Relaxed point defects in GeSi7 (P-43m)

Each is one defect in a periodic cell, named by the atoms that it adds and removes. Nearby atoms may have rearranged, and its site needn't be the most stable one. Unless it was free, the lattice is the bulk crystal's, which may come from another functional.

One interstitial P atom (Ge8PSi56), relaxed in r2SCAN with the lattice free:
65
Lattice="11.0245 0.0287 -0.0407 0.0288 10.9471 -0.0141 -0.0407 -0.014 10.9894" pbc="T T T"
Ge 5.505 0.043 0.008
Si 2.777 8.233 -0.007
Si 7.109 1.388 1.202
Si 9.661 4.129 1.335
Si 4.081 4.164 1.326
Si 9.652 9.58 1.327
Si 1.378 1.382 1.38
Si 1.409 6.862 1.371
Si 6.918 6.889 1.357
Si 4.13 9.591 1.388
P 4.077 2.034 2.424
Si 6.009 3.018 2.389
Si 8.29 0.018 2.714
Si -0.001 2.733 2.743
Si 8.295 5.514 2.701
Si 5.514 8.225 2.718
Si 10.996 8.194 2.68
Si 2.755 5.497 2.754
Si 2.644 10.836 2.761
Si 6.897 9.61 4.044
Si 9.633 1.408 4.071
Si 1.377 4.097 4.1
Si 6.974 4.178 4.126
Si 4.116 6.882 4.09
Si 9.618 6.889 4.058
Si 1.311 9.478 4.116
Si 3.758 1.194 4.415
Ge 11.004 5.507 5.441
Si 8.242 8.241 5.44
Si 8.266 2.742 5.471
Ge 5.475 5.481 5.471
Si 2.74 8.204 5.492
Ge 5.52 10.949 5.488
Ge 11.011 10.956 5.458
Si 2.611 2.777 5.625
Si 9.608 4.125 6.832
Si 6.876 6.88 6.835
Si 9.603 9.583 6.836
Si 1.305 1.367 6.937
Si 6.871 1.413 6.859
Si 4.095 4.108 6.889
Si 1.369 6.857 6.872
Si 4.101 9.573 6.867
Si 5.481 2.749 8.233
Si 10.967 2.765 8.189
Si 2.725 5.489 8.232
Si 8.241 5.503 8.191
Si 5.488 8.221 8.211
Si 11.002 8.236 8.196
Si 8.241 10.957 8.196
Si 2.715 0.002 8.258
Si 9.627 1.39 9.505
Si 4.08 1.401 9.596
Si 1.342 4.092 9.555
Si 6.891 4.113 9.557
Si 4.082 6.889 9.565
Si 9.605 6.88 9.557
Si 1.372 9.561 9.595
Si 6.866 9.586 9.569
Ge 10.964 0.02 10.944
Si 2.684 2.747 10.946
Si 8.342 2.768 10.855
Ge 5.499 5.515 10.934
Si 8.231 8.226 10.943
Ge -0.019 5.471 10.972
